Relaxed crystal structures

La3Pd4Ga4 (Immm), relaxed in r2SCAN:
{"group": "Immm", "cell": {"a": 4.113, "b": 4.434, "c": 25.969}, "sites": [["La", "2a", 0, 0, 0], ["La", "4j", 0.5, 0, 0.3534], ["Pd", "4i", 0, 0, 0.2522], ["Pd", "4j", 0.5, 0, 0.099], ["Ga", "4i", 0, 0, 0.4507], ["Ga", "4j", 0.5, 0, 0.1977]]}

La3Cu4Ge4 (Immm), relaxed in r2SCAN:
{"group": "Immm", "cell": {"a": 4.286, "b": 4.255, "c": 24.399}, "sites": [["La", "2a", 0, 0, 0], ["La", "4j", 0.5, 0, 0.3467], ["Cu", "4i", 0, 0, 0.2499], ["Cu", "4j", 0.5, 0, 0.0972], ["Ge", "4i", 0, 0, 0.4478], ["Ge", "4j", 0.5, 0, 0.1964]]}

La3Pd4Sb4 (Immm), relaxed in r2SCAN:
{"group": "Immm", "cell": {"a": 4.412, "b": 4.628, "c": 26.568}, "sites": [["La", "2a", 0, 0, 0], ["La", "4j", 0.5, 0, 0.3454], ["Pd", "4i", 0, 0, 0.2529], ["Pd", "4j", 0.5, 0, 0.0957], ["Sb", "4i", 0, 0, 0.4458], ["Sb", "4j", 0.5, 0, 0.1942]]}

La3Cu4Sb4 (Immm), relaxed in r2SCAN:
{"group": "Immm", "cell": {"a": 4.345, "b": 4.392, "c": 27.487}, "sites": [["La", "2a", 0, 0, 0], ["La", "4j", 0.5, 0, 0.3477], ["Cu", "4i", 0, 0, 0.2512], ["Cu", "4j", 0.5, 0, 0.1038], ["Sb", "4i", 0, 0, 0.4401], ["Sb", "4j", 0.5, 0, 0.1968]]}
